Relaxed surfaces of LaS (P63/mmc)

Miller indices refer to the conventional cell with roughly a = 4.0 Å, c = 7.0 Å. A slab's termination, or an adsorbate's site, needn't be the most stable one. Unless it was free, the lattice is the bulk crystal's, which may come from another functional.

A (10-11) slab (10 La and 10 S atoms), relaxed in r2SCAN with the first 8 atoms held:
20
Lattice="4.0653 0 0 2.0326 8.1396 0 0 0 30.1887" pbc="T T F"
La 4.065 3.571 12.846
S 4.065 0.902 14.169
La 4.065 6.88 14.433
S 2.033 4.718 14.698
La 2.033 2.049 16.02
S 4.065 7.519 17.343
La 2.033 5.357 17.607
S 4.065 3.195 17.872
S 4.065 3.768 7.972
La 2.033 1.736 8.181
S 2.033 7.882 8.411
La 2.033 5.166 9.491
S 2.033 2.464 10.955
La 4.065 0.251 11.306
S 4.065 6.229 11.478
La 4.065 0.491 19.231
S 2.033 5.9 20.513
La 4.065 3.765 20.75
S 2.033 1.74 21.019
La 4.065 7.293 22.074

A (20-23) slab (32 La and 32 S atoms), relaxed in r2SCAN:
64
Lattice="4.0653 0 0 0 36.1656 0 0 0 27.0707" pbc="T T F"
La 0 35.846 8.108
S 2.033 10.874 8.535
S 0 28.932 8.522
La 2.033 30.95 8.629
S 0 33.054 8.595
La 0 12.908 8.656
S 2.033 14.963 8.741
La 0 26.136 9.285
La 2.033 8.11 9.372
S 2.033 0.983 9.744
S 0 19.095 9.895
La 0 3.149 9.954
La 2.033 21.098 10.02
S 2.033 5.254 10.123
S 0 23.259 10.109
La 0 16.141 10.434
La 2.033 34.086 10.579
S 2.033 26.903 11.26
S 0 8.885 11.36
La 2.033 11.024 11.503
S 0 13.264 11.507
La 0 29.014 11.492
S 2.033 31.22 11.48
La 2.033 24.077 12.11
La 0 6.022 12.157
S 2.033 16.83 12.553
S 0 34.88 12.637
La 2.033 0.894 12.731
S 0 3.098 12.826
La 0 18.979 12.835
S 2.033 21.198 12.862
La 0 32.042 13.5
La 2.033 13.982 13.57
S 2.033 6.76 14.245
S 0 24.825 14.208
La 2.033 27.044 14.236
La 0 8.963 14.34
S 2.033 11.143 14.433
S 0 29.193 14.518
La 2.033 3.835 14.913
La 0 21.946 14.961
S 0 14.804 15.591
La 2.033 17.009 15.579
S 2.033 32.759 15.563
La 0 34.999 15.568
S 2.033 0.973 15.711
S 0 19.12 15.81
La 0 11.937 16.492
La 2.033 29.882 16.637
S 0 4.604 16.948
S 2.033 22.764 16.961
La 2.033 6.708 17.117
La 0 24.925 17.05
S 2.033 26.928 17.176
S 0 8.875 17.327
La 0 1.748 17.699
La 2.033 19.887 17.786
S 0 31.06 18.33
La 0 15.073 18.442
La 2.033 33.115 18.414
S 2.033 12.969 18.476
S 2.033 17.091 18.548
S 0 35.149 18.536
La 2.033 10.177 18.962

A (10-12) slab (12 La and 12 S atoms), relaxed in r2SCAN:
24
Lattice="4.0653 0 0 0 10.1704 0 0 0 29.189" pbc="T T F"
S 2.033 0.624 7.923
La 0 2.643 8.32
La 2.033 7.844 8.265
S 2.033 4.813 8.644
S 0 8.3 10.337
La 0 5.358 10.736
La 2.033 0.213 10.834
S 0 2.404 11.155
S 2.033 5.803 12.919
La 2.033 2.866 13.307
La 0 7.97 13.297
S 2.033 10.067 13.807
S 0 3.383 15.382
La 0 0.413 15.882
La 2.033 5.479 15.892
S 0 7.646 16.27
S 2.033 0.875 18.034
La 0 3.066 18.355
La 2.033 8.092 18.453
S 2.033 5.149 18.852
S 0 8.637 20.545
La 2.033 0.636 20.869
La 0 5.606 20.924
S 0 2.655 21.266
